Relaxed point defects in HfAl8C7 (R-3m)

Each is one defect in a periodic cell, named by the atoms that it adds and removes. Nearby atoms may have rearranged, and its site needn't be the most stable one. Unless it was free, the lattice is the bulk crystal's, which may come from another functional.

One Al vacancy (Al55C49Hf7, net moment 1.3 μB), relaxed in r2SCAN:
111
Lattice="6.6681 5.7747 0 -8.3351 2.8874 0 -10.0021 -7.6997 19.2526" pbc="T T T"
Hf -0.002 -0.002 0.006
Hf -5 2.886 0.005
Hf -1.663 2.888 0.006
Hf 1.667 2.887 0.004
Hf -3.335 5.775 0.005
Hf 3.334 5.778 0.004
C -6.669 3.849 1.35
C -1.668 6.739 1.349
C -4.999 0.964 1.351
C -1.665 0.962 1.351
C 3.334 3.847 1.352
C -3.334 3.85 1.352
C -0.002 3.851 1.351
Al -6.668 1.924 2.305
Al -3.324 1.926 2.306
Al 0.001 1.925 2.306
Al -5.005 4.804 2.306
Al -1.671 4.821 2.305
Al 1.667 4.813 2.297
Al 5 4.813 2.306
C -1.671 -0.965 4.232
C -6.664 1.922 4.231
C -3.314 1.927 4.232
C 0 1.93 4.232
C -5.01 4.794 4.231
C -1.678 4.829 4.231
C 1.667 4.812 4.215
Al -8.335 0.978 4.609
Al -4.986 0.97 4.588
Al -1.653 0.954 4.609
Al -6.682 3.841 4.609
Al -3.334 3.849 4.597
Al 3.334 3.833 4.588
Al -0.013 3.858 4.588
Al -5.002 -0.962 6.377
Al -3.305 1.922 6.44
Al -5.02 4.788 6.44
Al -1.68 4.84 6.441
Al -1.683 -0.969 6.459
Al -6.656 1.916 6.459
Al 0.001 1.941 6.459
C -3.357 -1.947 6.698
C -4.971 0.954 6.698
C -3.335 3.85 6.743
C -0.009 3.88 6.698
C -8.338 0.982 6.773
C -1.65 0.955 6.773
C -6.684 3.838 6.773
Al -3.378 -1.958 8.633
Al -6.676 -1.872 8.633
Al -4.951 0.941 8.633
Al -3.334 3.849 8.685
Al -1.543 0.899 8.759
Al -8.343 1.101 8.759
Al -6.786 3.773 8.759
C -1.802 -1.038 9.535
C -6.536 1.845 9.535
C 0.002 2.079 9.535
C -11.687 -0.992 9.637
C -5.001 -0.963 9.617
C -8.352 -0.933 9.637
C -3.3 1.924 9.637
Al -8.286 -2.895 10.571
Al -5.047 -2.905 10.565
Al -10.02 0.046 10.571
Al -6.66 0.048 10.565
Al -3.296 -0.03 10.565
Al -5.031 2.849 10.571
C -11.669 -2.892 12.517
C -8.331 -2.886 12.517
C -5.005 -2.887 12.511
C -10.006 0.002 12.516
C -6.665 0.003 12.511
C -3.333 -0.004 12.511
C -8.335 2.887 12.643
Al -9.998 -3.852 12.81
Al -6.668 -3.862 12.802
Al -11.672 -0.965 12.81
Al -8.335 -0.958 12.81
Al -5.001 -0.962 12.821
Al -9.991 1.931 12.8
Al -6.678 1.932 12.801
Al -11.667 -2.888 14.654
Al -8.335 -2.885 14.653
Al -5.001 -2.889 14.656
Al -10.004 -0.001 14.654
Al -6.669 0.001 14.656
Al -3.333 0.001 14.656
Al -15.003 -2.887 14.769
C -13.328 -3.854 15.039
C -10 -3.851 15.02
C -6.668 -3.841 15.039
C -11.67 -0.964 15.02
C -8.335 -0.96 15.02
C -5.001 -0.962 15.02
C -10.009 1.92 15.039
Al -10.001 -3.851 16.947
Al -11.671 -0.963 16.948
Al -8.335 -0.961 16.947
Al -5.001 -0.962 16.948
Al -16.68 -3.857 16.966
Al -13.326 -3.855 16.966
Al -6.668 -3.839 16.966
C -10.003 -5.775 17.904
C -15.003 -2.887 17.9
C -11.668 -2.888 17.904
C -8.335 -2.886 17.904
C -5.002 -2.886 17.904
C -10.003 -0.001 17.904
C -6.667 0 17.904
Hf -10.003 -1.924 19.25
